Relaxed structures: R-3m Ba3As2O8(01-12) on I-42d CuGaS2(101)

2 cells of Ba3As2O8(01-12) on 3 of CuGaS2(101), with [2-201] along [1-3-1]; the film is strained by +2.0% and +1.9% in the plane and −1.0% along its normal. The learned potential PET-MAD placed the film on the substrate, for up to three pairs of terminations. DFT then relaxed up to 6 Å on each side of the interface, with the rest of the substrate held and the rest of the film rigid, and the same atoms of each slab alone.

The interface (16 As, 24 Ba, 30 Cu, 30 Ga, 64 O and 60 S atoms), relaxed in r2SCAN+rVV10:
224
Lattice="7.9583 5.8653 0 -7.9583 5.8653 0 0 0 56" pbc="T T F"
S -1.647 1.563 7.18
S -4.299 7.428 7.18
S 1.006 7.428 7.18
Cu -0.073 0.267 7.734
Cu -2.726 6.132 7.734
Cu 2.58 6.132 7.734
Cu -0.305 2.854 8.387
Cu -2.958 8.719 8.387
Cu 2.348 8.719 8.387
S -6.537 4.95 8.686
S -1.231 4.95 8.686
S 4.074 4.95 8.686
Ga -5.22 6.821 9.137
Ga 0.085 6.821 9.137
Ga 5.391 6.821 9.137
S 1.361 2.685 9.843
S -1.292 8.55 9.843
S 4.013 8.55 9.843
Ga -2.66 4.486 10.432
Ga 2.645 4.486 10.432
Ga -0.008 10.351 10.432
S -3.987 6.245 11.017
S 1.318 6.245 11.017
S 6.624 6.245 11.017
Cu 0.001 2.138 11.594
Cu -2.652 8.004 11.594
Cu 2.654 8.004 11.594
S -1.324 3.899 12.194
S 3.982 3.899 12.194
S 1.329 9.764 12.194
Cu -5.306 5.665 12.785
Cu 0 5.665 12.785
Cu 5.306 5.665 12.785
S 1.326 1.565 13.374
S -1.326 7.43 13.374
S 3.979 7.43 13.374
Ga -2.653 3.332 13.968
Ga 2.653 3.332 13.968
Ga 0 9.197 13.968
S -3.982 5.098 14.559
S 1.324 5.098 14.559
S 6.629 5.098 14.559
Ga 0 0.999 15.151
Ga -2.653 6.865 15.151
Ga 2.653 6.865 15.151
S -1.326 2.767 15.745
S -3.979 8.632 15.745
S 1.326 8.632 15.745
Cu -5.306 4.532 16.334
Cu 0 4.532 16.334
Cu 5.306 4.532 16.334
S -6.629 6.298 16.925
S -1.324 6.298 16.925
S 3.982 6.298 16.925
Cu -2.653 2.199 17.517
Cu 2.653 2.199 17.517
Cu 0 8.065 17.517
S -3.979 3.964 18.106
S 1.326 3.964 18.106
S -1.326 9.83 18.106
Ga -2.653 5.732 18.7
Ga 2.653 5.732 18.7
Ga 0 11.597 18.7
S -1.329 1.633 19.291
S -3.982 7.498 19.291
S 1.324 7.498 19.291
Ga 0 3.399 19.883
Ga -2.653 9.264 19.883
Ga 2.653 9.264 19.883
S -6.632 5.166 20.476
S -1.326 5.166 20.476
S 3.979 5.166 20.476
Cu -5.306 6.931 21.066
Cu 0 6.932 21.066
Cu 5.306 6.931 21.066
S 1.329 2.832 21.657
S -1.324 8.698 21.657
S 3.982 8.698 21.657
Cu -2.653 4.599 22.249
Cu 2.653 4.599 22.249
Cu 0 10.464 22.249
S -3.979 6.364 22.838
S 1.326 6.364 22.838
S 6.632 6.364 22.838
Ga 0 2.266 23.432
Ga -2.653 8.131 23.432
Ga 2.653 8.131 23.432
S -1.329 4.032 24.023
S 3.977 4.032 24.023
S 1.324 9.898 24.023
Ga -5.302 5.791 24.61
Ga -0.014 5.823 24.59
Ga 5.311 5.795 24.614
S 1.311 1.671 25.212
S -1.336 7.576 25.219
S 4 7.575 25.215
Cu 2.639 3.436 25.788
Cu 0.04 9.31 25.826
Cu -2.614 3.465 25.855
S 1.422 5.308 26.27
S -3.991 5.219 26.39
S 6.612 5.188 26.392
Cu 0.047 1.019 27.007
Cu -2.7 7.006 26.975
Cu 2.737 7.061 27.076
S -1.152 2.9 27.522
S -4.106 8.671 27.603
S 1.367 8.822 27.636
Ga 0.129 4.774 28.033
Ga 5.195 4.612 28.087
Ga -5.29 4.78 28.231
S -1.298 6.388 28.674
Ga -2.922 2.547 28.824
S -6.697 6.426 28.892
S 4.037 6.45 28.892
Ga -0.082 8.212 29.285
Ga 2.466 2.442 29.469
S 1.623 4.505 29.673
S -3.872 4.216 29.918
S -1.769 9.567 29.868
O 0.614 7.699 30.945
O 2.777 2.15 31.349
O -0.027 2.366 31.4
Ba -0.681 5.227 31.584
Ba 7.522 5.615 31.668
O 3.196 7.794 32.095
As 1.36 2.403 32.333
As 1.58 8.071 32.333
O 1.275 9.647 32.915
O 1.414 3.825 33.243
O -2.076 6.886 33.182
O -2.017 9.797 33.224
O -2.12 3.882 33.292
Ba -4.355 5.357 33.33
Ba 3.621 5.418 33.3
O 5.911 6.848 33.345
O 1.361 1.066 33.4
O 1.059 6.903 33.467
As -2.241 8.335 34.053
As -2.24 2.442 34.179
O -3.791 8.335 34.745
O 4.253 8.313 35.029
Ba -0.515 5.395 35.152
Ba -0.526 11.203 35.191
O -0.954 2.497 35.302
O -1.055 8.336 35.288
O -5.637 5.241 35.69
O 2.329 5.288 35.691
Ba 1.791 2.446 35.829
Ba 1.77 8.256 35.857
O 5.053 5.41 36.188
O -2.925 5.458 36.156
As -4.434 5.349 36.894
As 3.525 5.349 36.894
O -0.051 0.84 37.544
O -0.051 6.706 37.544
O 0.159 3.954 37.607
O 0.159 9.819 37.607
Ba -2.275 2.415 37.727
Ba -2.275 8.281 37.727
O -4.505 3.984 37.917
O 3.453 3.984 37.917
O -4.707 6.736 37.851
O 3.252 6.736 37.851
As -0.113 5.339 38.566
As -0.113 11.204 38.566
O -1.622 5.218 39.322
O 6.336 5.219 39.322
Ba 1.649 2.408 39.579
Ba 1.649 8.273 39.579
O -6.865 5.474 39.758
O 1.093 5.474 39.758
O -3.48 8.147 40.162
O 4.479 8.147 40.162
Ba -4.036 5.348 40.344
Ba 3.922 5.348 40.344
O -0.761 2.521 40.61
O -0.761 8.386 40.61
As -2.275 2.416 41.357
As -2.275 8.281 41.357
O 2.108 3.773 42.007
O 2.108 9.638 42.007
O -5.64 6.887 42.069
O 2.318 6.887 42.069
Ba -0.117 5.348 42.189
Ba -0.117 11.213 42.189
O -2.548 3.803 42.313
O -2.548 9.668 42.313
O -2.346 6.916 42.38
O 5.612 6.916 42.38
As 2.045 2.406 43.028
As 2.045 8.272 43.028
O 0.535 2.319 43.769
O 0.535 8.185 43.769
Ba -4.156 5.355 44.135
Ba 3.802 5.355 44.135
O 3.256 2.48 44.222
O 3.256 8.345 44.222
Ba -1.861 2.427 44.727
O -1.357 5.33 44.661
O 6.602 5.33 44.661
Ba -1.861 8.293 44.727
O -6.594 5.223 45.121
O 1.365 5.223 45.121
As -0.154 5.287 45.879
As -0.154 11.153 45.879
O -3.413 3.811 46.548
O 4.545 3.811 46.548
Ba 1.979 2.542 46.573
Ba 1.979 8.407 46.573
O -0.31 0.886 46.743
O -0.372 3.838 46.743
O -3.81 6.591 46.692
O 4.148 6.591 46.692
O -0.31 6.751 46.743
O -0.372 9.704 46.743
As -3.825 5.118 47.618
As 4.134 5.118 47.618
O -5.358 4.689 48.131
O 2.6 4.689 48.131
Ba -1.999 2.141 48.245
Ba -1.999 8.006 48.245
O -2.632 5.329 48.789
O 5.326 5.329 48.789

The strained slab of R-3m Ba3As2O8(01-12) alone (16 As, 24 Ba and 64 O atoms), relaxed in r2SCAN+rVV10:
104
Lattice="7.9583 5.8653 0 -7.9583 5.8653 0 0 0 30.72" pbc="T T F"
O 0.309 2.039 6.529
O 0.312 7.892 6.526
Ba -0.387 5.335 7.08
Ba -0.389 11.207 7.08
O -4.916 7.642 7.248
O 3.044 7.642 7.249
As 1.49 2.176 7.72
As 1.491 8.039 7.718
O 1.386 3.733 8.462
O 1.384 9.598 8.454
O -2.044 3.882 8.559
O -1.992 6.838 8.649
O 5.966 6.839 8.649
O -2.043 9.748 8.558
Ba -4.339 5.467 8.796
Ba 3.619 5.467 8.797
O 1.117 0.966 8.921
O 1.118 6.832 8.922
As -2.212 2.45 9.465
As -2.211 8.315 9.464
O -3.731 8.299 10.222
O 4.227 8.298 10.223
Ba -0.516 5.378 10.611
Ba -0.516 11.243 10.612
O -1.012 2.531 10.682
O -1.012 8.397 10.682
O -5.639 5.265 11.123
O 2.319 5.265 11.123
Ba 1.779 2.438 11.209
Ba 1.778 8.302 11.209
O -2.922 5.443 11.571
O 5.037 5.443 11.571
As -4.43 5.357 12.314
As 3.528 5.357 12.314
O -0.047 0.849 12.964
O 0.163 3.963 13.026
O -0.047 6.714 12.964
O 0.163 9.828 13.026
Ba -2.272 2.424 13.146
Ba -2.272 8.289 13.146
O -4.501 3.992 13.337
O 3.457 3.992 13.337
O -4.703 6.744 13.27
O 3.256 6.744 13.27
As -0.11 5.348 13.985
As -0.11 11.213 13.985
O -1.619 5.227 14.741
O 6.34 5.227 14.741
Ba 1.653 2.417 14.998
Ba 1.653 8.282 14.998
O -6.861 5.483 15.177
O 1.097 5.483 15.177
O -3.476 8.155 15.581
O 4.482 8.155 15.581
Ba -4.032 5.356 15.764
Ba 3.926 5.356 15.764
O -0.757 2.53 16.029
O -0.757 8.395 16.029
As -2.271 2.425 16.776
As -2.271 8.29 16.776
O 2.112 3.781 17.426
O 2.112 9.647 17.426
O -5.636 6.895 17.488
O 2.322 6.895 17.488
Ba -0.113 5.356 17.609
Ba -0.113 11.222 17.609
O -2.544 3.812 17.732
O -2.544 9.677 17.732
O -2.342 6.925 17.799
O 5.616 6.925 17.799
As 2.049 2.415 18.447
As 2.049 8.28 18.447
O 0.538 2.328 19.189
O 0.538 8.193 19.189
O 3.26 2.488 19.642
Ba -4.152 5.364 19.554
Ba 3.806 5.364 19.554
O 3.26 8.354 19.642
Ba -1.858 2.436 20.147
O -1.353 5.339 20.081
O 6.605 5.339 20.081
Ba -1.858 8.301 20.147
O -6.59 5.231 20.54
O 1.368 5.231 20.54
As -0.15 5.296 21.299
As -0.15 11.161 21.299
Ba 1.983 2.55 21.992
O -3.409 3.819 21.968
O 4.549 3.819 21.968
Ba 1.983 8.416 21.992
O -3.806 6.6 22.111
O 4.152 6.6 22.111
O -0.306 0.894 22.163
O -0.368 3.847 22.162
O -0.306 6.76 22.163
O -0.368 9.712 22.162
As -3.821 5.126 23.038
As 4.137 5.126 23.038
O -5.354 4.697 23.55
O 2.604 4.697 23.55
Ba -1.995 2.15 23.664
Ba -1.995 8.015 23.664
O -2.629 5.337 24.209
O 5.33 5.337 24.209

The interface (16 As, 24 Ba, 30 Cu, 30 Ga, 64 O and 60 S atoms), relaxed in r2SCAN+rVV10:
224
Lattice="7.9583 5.8653 0 -7.9583 5.8653 0 0 0 56" pbc="T T F"
S -6.631 5.031 7.123
S -1.326 5.031 7.123
S 3.98 5.031 7.123
S 1.266 2.735 8.11
S -1.387 8.601 8.11
S 3.919 8.601 8.11
Ga -5.686 6.636 8.248
Ga -0.381 6.636 8.248
Ga 4.925 6.636 8.248
Ga -2.661 4.394 8.802
Ga 2.645 4.394 8.802
Ga -0.008 10.259 8.802
S -3.904 6.236 9.531
S 1.401 6.236 9.531
S 6.707 6.236 9.531
Cu 0.099 2.175 9.991
Cu -2.554 8.04 9.991
Cu 2.752 8.04 9.991
S -1.339 3.873 10.633
S 3.967 3.873 10.633
S 1.314 9.738 10.633
Cu -5.339 5.646 11.213
Cu -0.033 5.646 11.213
Cu 5.272 5.646 11.213
S 1.327 1.569 11.825
S -1.326 7.435 11.825
S 3.98 7.435 11.825
Ga -2.653 3.332 12.414
Ga 2.653 3.332 12.414
Ga 0 9.197 12.414
S -3.982 5.098 13.006
S 1.324 5.098 13.006
S 6.629 5.098 13.006
Ga 0 0.999 13.598
Ga -2.653 6.865 13.598
Ga 2.653 6.865 13.598
S -1.326 2.767 14.191
S -3.979 8.632 14.191
S 1.326 8.632 14.191
Cu -5.306 4.532 14.78
Cu 0 4.532 14.78
Cu 5.306 4.532 14.78
S -6.629 6.298 15.372
S -1.324 6.298 15.372
S 3.982 6.298 15.372
Cu -2.653 2.199 15.963
Cu 2.653 2.199 15.963
Cu 0 8.065 15.963
S -3.979 3.964 16.553
S 1.326 3.964 16.553
S -1.326 9.83 16.553
Ga -2.653 5.732 17.146
Ga 2.653 5.732 17.146
Ga 0 11.597 17.146
S -1.329 1.633 17.738
S -3.982 7.498 17.738
S 1.324 7.498 17.738
Ga 0 3.399 18.329
Ga -2.653 9.264 18.329
Ga 2.653 9.264 18.329
S -6.632 5.166 18.923
S -1.326 5.166 18.923
S 3.979 5.166 18.923
Cu -5.306 6.931 19.512
Cu 0 6.932 19.512
Cu 5.306 6.931 19.512
S 1.329 2.832 20.104
S -1.324 8.698 20.104
S 3.982 8.698 20.104
Cu -2.653 4.599 20.695
Cu 2.653 4.599 20.695
Cu 0 10.464 20.695
S -3.979 6.364 21.285
S 1.326 6.364 21.285
S 6.632 6.364 21.285
Ga 0 2.266 21.878
Ga -2.653 8.131 21.878
Ga 2.653 8.131 21.878
S -1.329 4.032 22.47
S 3.977 4.032 22.47
S 1.324 9.898 22.47
Ga -5.306 5.798 23.061
Ga 0 5.798 23.061
Ga 5.306 5.799 23.061
S 1.326 1.701 23.655
S -1.326 7.566 23.655
S 3.979 7.566 23.655
Cu -2.653 3.466 24.244
Cu 2.653 3.466 24.244
Cu 0 9.331 24.244
S -3.967 5.221 24.825
S 6.63 5.224 24.837
S 1.362 5.256 24.828
Cu -0.03 1.14 25.4
Cu -2.634 6.973 25.454
Cu 2.714 7.002 25.506
S -1.314 2.932 25.982
S 1.284 8.714 26.047
S -3.947 8.769 25.965
Ga -5.304 4.585 26.568
Ga 5.323 4.648 26.629
Ga 0.041 4.654 26.592
S -6.601 6.393 27.087
S -1.271 6.429 27.202
S 4.112 6.489 27.273
Ga 2.654 2.319 27.706
Ga -2.471 2.403 27.88
Ga 0.088 8.153 27.946
S 1.418 4.138 28.331
Cu -3.078 6.015 28.344
S -4.067 4.014 28.414
S -1.327 9.938 28.459
Cu 7.718 6.007 28.555
Cu 2.429 6.124 28.64
S -4.283 7.474 29.548
S -1.052 1.932 29.569
Cu -3.05 9.342 29.637
S 1.099 7.45 29.841
Cu 2.325 9.302 29.901
Cu 0.618 3.225 30.257
O 4.081 4.52 31.07
O -3.144 3.94 31.465
Ba -2.254 6.486 31.572
O -5.897 4.35 31.695
Ba 5.09 6.892 31.75
O 1.542 3.54 31.919
As 3.159 3.876 32.351
As -4.447 4.037 32.516
O -4.24 8.321 33.087
O 6.777 5.333 33.216
Ba -6.694 6.768 33.224
O -1.137 8.307 33.178
O -1.07 2.357 33.354
O -0.96 5.265 33.391
O 3.442 8.434 33.399
O 3.215 5.16 33.484
Ba 1.169 6.959 33.506
O -4.256 5.339 33.6
As -0.948 9.749 34.064
As -0.878 3.792 34.235
O 0.614 9.716 34.736
O 0.576 3.748 35.094
Ba -2.667 6.858 35.187
Ba 5.34 6.812 35.261
O -2.12 9.716 35.308
O -2.16 3.806 35.365
O -5.518 6.921 35.731
O 2.497 6.923 35.789
Ba -4.929 3.916 35.933
Ba 3.006 3.897 35.914
O -0.228 6.784 36.186
O -0.275 0.833 36.293
As 1.268 0.97 36.959
As 1.268 6.835 36.959
O -3.116 5.478 37.609
O 4.843 5.478 37.609
O -3.326 8.229 37.671
O 4.633 8.229 37.671
Ba -0.891 3.903 37.791
Ba -0.891 9.768 37.791
O -6.418 5.448 37.915
O 1.54 5.448 37.915
O 1.339 2.335 37.982
O 1.339 8.2 37.982
As -3.053 6.845 38.63
As 4.905 6.845 38.63
O -1.544 6.965 39.386
O 6.415 6.965 39.386
Ba -4.816 3.91 39.643
Ba 3.143 3.91 39.643
O -4.26 6.709 39.822
O 3.699 6.709 39.822
O 0.313 4.037 40.226
O 0.313 9.902 40.226
Ba 0.87 0.971 40.409
Ba 0.87 6.836 40.409
O -2.405 3.797 40.674
O -2.405 9.662 40.674
As -0.891 3.902 41.421
As -0.891 9.768 41.421
O 2.684 2.545 42.071
O -5.484 5.297 42.133
O 2.474 5.297 42.133
O 2.684 8.411 42.071
Ba -3.05 6.836 42.254
Ba 4.909 6.836 42.254
O -0.618 2.515 42.377
O -0.82 5.267 42.444
O 7.138 5.267 42.444
O -0.618 8.381 42.377
As -5.212 3.912 43.092
As 2.747 3.912 43.092
O -3.701 3.999 43.834
O 4.258 3.999 43.834
Ba 0.99 0.963 44.199
Ba 0.99 6.829 44.199
O 1.536 3.838 44.286
O 1.536 9.704 44.286
O -1.809 6.853 44.726
O 6.149 6.853 44.726
Ba -1.305 3.891 44.792
Ba -1.305 9.756 44.792
O -4.531 6.961 45.185
O 3.428 6.961 45.185
As -3.012 6.896 45.944
As 4.946 6.896 45.944
O 0.247 2.508 46.613
Ba 2.813 3.776 46.637
O 0.247 8.373 46.613
Ba 2.813 9.642 46.637
O -2.795 2.48 46.807
O -2.856 5.433 46.808
O 5.102 5.433 46.808
O -7.314 5.593 46.756
O 0.644 5.593 46.756
O -2.795 8.345 46.807
As 0.659 1.2 47.682
As 0.658 7.066 47.682
O 2.192 1.63 48.195
O 2.192 7.495 48.195
Ba -1.167 4.177 48.309
Ba -1.167 10.043 48.309
O -0.534 0.99 48.853
O -0.534 6.855 48.853
